Relaxed structures: MgGeSb2O8

In MgGeSb2O8, a fraction x of the Sb atoms was replaced by As. Every composition used one cell of 12 atoms with 2 of these sites, and the atoms and the lattice relaxed.

MgGeSb2O8 (C2/m), relaxed in HSE06 (our DFT code):
{"group": "C2/m", "cell": {"a": 8.612, "b": 5.529, "c": 6.35, "beta": 92.42}, "sites": [["Ge", "2c", 0, 0, 0.5], ["Mg", "2a", 0, 0, 0], ["O", "4i", 0.2143, 0, 0.4982], ["O", "4i", 0.2281, 0, 0.0156], ["O", "8j", 0.0156, 0.2372, 0.7206], ["Sb", "4i", 0.16, 0.5, 0.735]]}

MgGeSb2O8 (C2/m), relaxed in optB88-vdW (VASP):
{"group": "C2/m", "cell": {"a": 8.641, "b": 5.587, "c": 6.293, "beta": 91.7}, "sites": [["Ge", "2c", 0, 0, 0.5], ["Mg", "2a", 0, 0, 0], ["O", "4i", 0.2192, 0, 0.5079], ["O", "4i", 0.2312, 0, 0.0003], ["O", "8j", 0.0083, 0.2378, 0.7283], ["Sb", "4i", 0.1585, 0.5, 0.7415]]}

MgGeSb2O8 (C2/m), relaxed in vdW-DF2 (VASP):
{"group": "C2/m", "cell": {"a": 8.822, "b": 5.692, "c": 6.45, "beta": 91.75}, "sites": [["Ge", "2c", 0, 0, 0.5], ["Mg", "2a", 0, 0, 0], ["O", "4i", 0.2168, 0, 0.5022], ["O", "4i", 0.2279, 0, 0.007], ["O", "8j", 0.0121, 0.2368, 0.7284], ["Sb", "4i", 0.1593, 0.5, 0.7415]]}

MgGeSb2O8 (C2/m), relaxed in r2SCAN+rVV10 (our DFT code):
{"group": "C2/m", "cell": {"a": 8.509, "b": 5.521, "c": 6.218, "beta": 91.76}, "sites": [["Ge", "2c", 0, 0, 0.5], ["Mg", "2a", 0, 0, 0], ["O", "4i", 0.2175, 0, 0.504], ["O", "4i", 0.2331, 0, 0.0016], ["O", "8j", 0.0094, 0.2373, 0.725], ["Sb", "4i", 0.1576, 0.5, 0.7404]]}

MgGeSb2O8 (C2/m), relaxed in vdW-DF-cx (SIESTA):
{"group": "C2/m", "cell": {"a": 8.654, "b": 5.551, "c": 6.272, "beta": 92.11}, "sites": [["Ge", "2c", 0, 0, 0.5], ["Mg", "2a", 0, 0, 0], ["O", "4i", 0.2206, 0, 0.5216], ["O", "4i", 0.2336, 0, 0.9983], ["O", "8j", 0.0025, 0.2403, 0.7263], ["Sb", "4i", 0.1608, 0.5, 0.7354]]}

MgGeSbAsO8 (Cm), relaxed in PBEsol (our DFT code):
{"group": "Cm", "cell": {"a": 8.12, "b": 5.509, "c": 6.395, "beta": 91.56}, "sites": [["As", "2a", 0.3495, 0, 0.2642], ["Ge", "2a", 0.4984, 0.5, 0.4949], ["Mg", "2a", 0.0025, 0, 0.004], ["O", "2a", 0.2288, 0, 0.4802], ["O", "2a", 0.2483, 0, 0.0369], ["O", "2a", 0.2591, 0.5, 0.9949], ["O", "2a", 0.2728, 0.5, 0.4883], ["O", "4b", 0.0096, 0.2261, 0.723], ["O", "4b", 0.4828, 0.2504, 0.2767], ["Sb", "2a", 0.1556, 0.5, 0.7373]]}

MgGeSbAsO8 (Cm), relaxed in r2SCAN (our DFT code):
{"group": "Cm", "cell": {"a": 8.1, "b": 5.508, "c": 6.365, "beta": 91.45}, "sites": [["As", "2a", 0.3502, 0, 0.263], ["Ge", "2a", 0.4983, 0.5, 0.4948], ["Mg", "2a", 0.0026, 0, 0.004], ["O", "2a", 0.2276, 0, 0.4764], ["O", "2a", 0.2488, 0, 0.0365], ["O", "2a", 0.2594, 0.5, 0.9951], ["O", "2a", 0.2739, 0.5, 0.4922], ["O", "4b", 0.0108, 0.2261, 0.7223], ["O", "4b", 0.4816, 0.2499, 0.2772], ["Sb", "2a", 0.1543, 0.5, 0.739]]}

MgGeSbAsO8 (Cm), relaxed in optB88-vdW (VASP):
{"group": "Cm", "cell": {"a": 8.15, "b": 5.576, "c": 6.384, "beta": 91.13}, "sites": [["As", "2a", 0.3516, 0, 0.2596], ["Ge", "2a", 0.4984, 0.5, 0.4948], ["Mg", "2a", 0.0021, 0, 0.0038], ["O", "2a", 0.2318, 0, 0.4823], ["O", "2a", 0.2493, 0, 0.0298], ["O", "2a", 0.2578, 0.5, 0.0025], ["O", "2a", 0.27, 0.5, 0.4871], ["O", "4b", 0.007, 0.2262, 0.7273], ["O", "4b", 0.4858, 0.2513, 0.2715], ["Sb", "2a", 0.1536, 0.5, 0.7424]]}

MgGeSbAsO8 (Cm), relaxed in vdW-DF2 (VASP):
{"group": "Cm", "cell": {"a": 8.376, "b": 5.661, "c": 6.518, "beta": 91.35}, "sites": [["As", "2a", 0.348, 0, 0.2599], ["Ge", "2a", 0.4983, 0.5, 0.4955], ["Mg", "2a", 0.0022, 0, 0.0035], ["O", "2a", 0.2284, 0, 0.4798], ["O", "2a", 0.2437, 0, 0.0345], ["O", "2a", 0.2635, 0.5, 0.9956], ["O", "2a", 0.2741, 0.5, 0.4923], ["O", "4b", 0.0114, 0.2266, 0.7274], ["O", "4b", 0.4818, 0.2505, 0.2712], ["Sb", "2a", 0.1554, 0.5, 0.7419]]}

MgGeSbAsO8 (Cm), relaxed in r2SCAN+rVV10 (our DFT code):
{"group": "Cm", "cell": {"a": 8.016, "b": 5.503, "c": 6.312, "beta": 91.11}, "sites": [["As", "2a", 0.3526, 0, 0.2608], ["Ge", "2a", 0.4983, 0.5, 0.4946], ["Mg", "2a", 0.0024, 0, 0.0045], ["O", "2a", 0.2297, 0, 0.4777], ["O", "2a", 0.2521, 0, 0.0317], ["O", "2a", 0.2559, 0.5, 0.0008], ["O", "2a", 0.2717, 0.5, 0.4903], ["O", "4b", 0.008, 0.2257, 0.7238], ["O", "4b", 0.4844, 0.2507, 0.2753], ["Sb", "2a", 0.1526, 0.5, 0.7414]]}

MgGeSbAsO8 (Cm), relaxed in vdW-DF-cx (SIESTA):
{"group": "Cm", "cell": {"a": 8.1, "b": 5.561, "c": 6.393, "beta": 91.1}, "sites": [["As", "2a", 0.3517, 0, 0.2634], ["Ge", "2a", 0.4982, 0.5, 0.4943], ["Mg", "2a", 0.0017, 0, 0.0043], ["O", "2a", 0.2347, 0, 0.4919], ["O", "2a", 0.2519, 0.5, 0.0048], ["O", "2a", 0.2542, 0, 0.029], ["O", "2a", 0.2674, 0.5, 0.4761], ["O", "4b", 0.0005, 0.2268, 0.7259], ["O", "4b", 0.4922, 0.251, 0.2732], ["Sb", "2a", 0.1549, 0.5, 0.738]]}

MgGeAs2O8 (C2/m), relaxed in HSE06 (our DFT code) (doubtful: two programs disagree under PBEsol):
{"group": "C2/m", "cell": {"a": 7.968, "b": 5.353, "c": 6.434, "beta": 91.65}, "sites": [["As", "4i", 0.1529, 0.5, 0.7339], ["Ge", "2c", 0, 0, 0.5], ["Mg", "2a", 0, 0, 0], ["O", "4i", 0.2288, 0, 0.4781], ["O", "4i", 0.2458, 0, 0.0428], ["O", "8j", 0.0241, 0.2423, 0.72]]}

MgGeAs2O8 (C2/m), relaxed in r2SCAN+rVV10 (our DFT code):
{"group": "C2/m", "cell": {"a": 7.85, "b": 5.363, "c": 6.312, "beta": 90.89}, "sites": [["As", "4i", 0.1484, 0.5, 0.7386], ["Ge", "2c", 0, 0, 0.5], ["Mg", "2a", 0, 0, 0], ["O", "4i", 0.2333, 0, 0.4823], ["O", "4i", 0.2473, 0.5, 0.968], ["O", "8j", 0.0178, 0.2412, 0.7244]]}
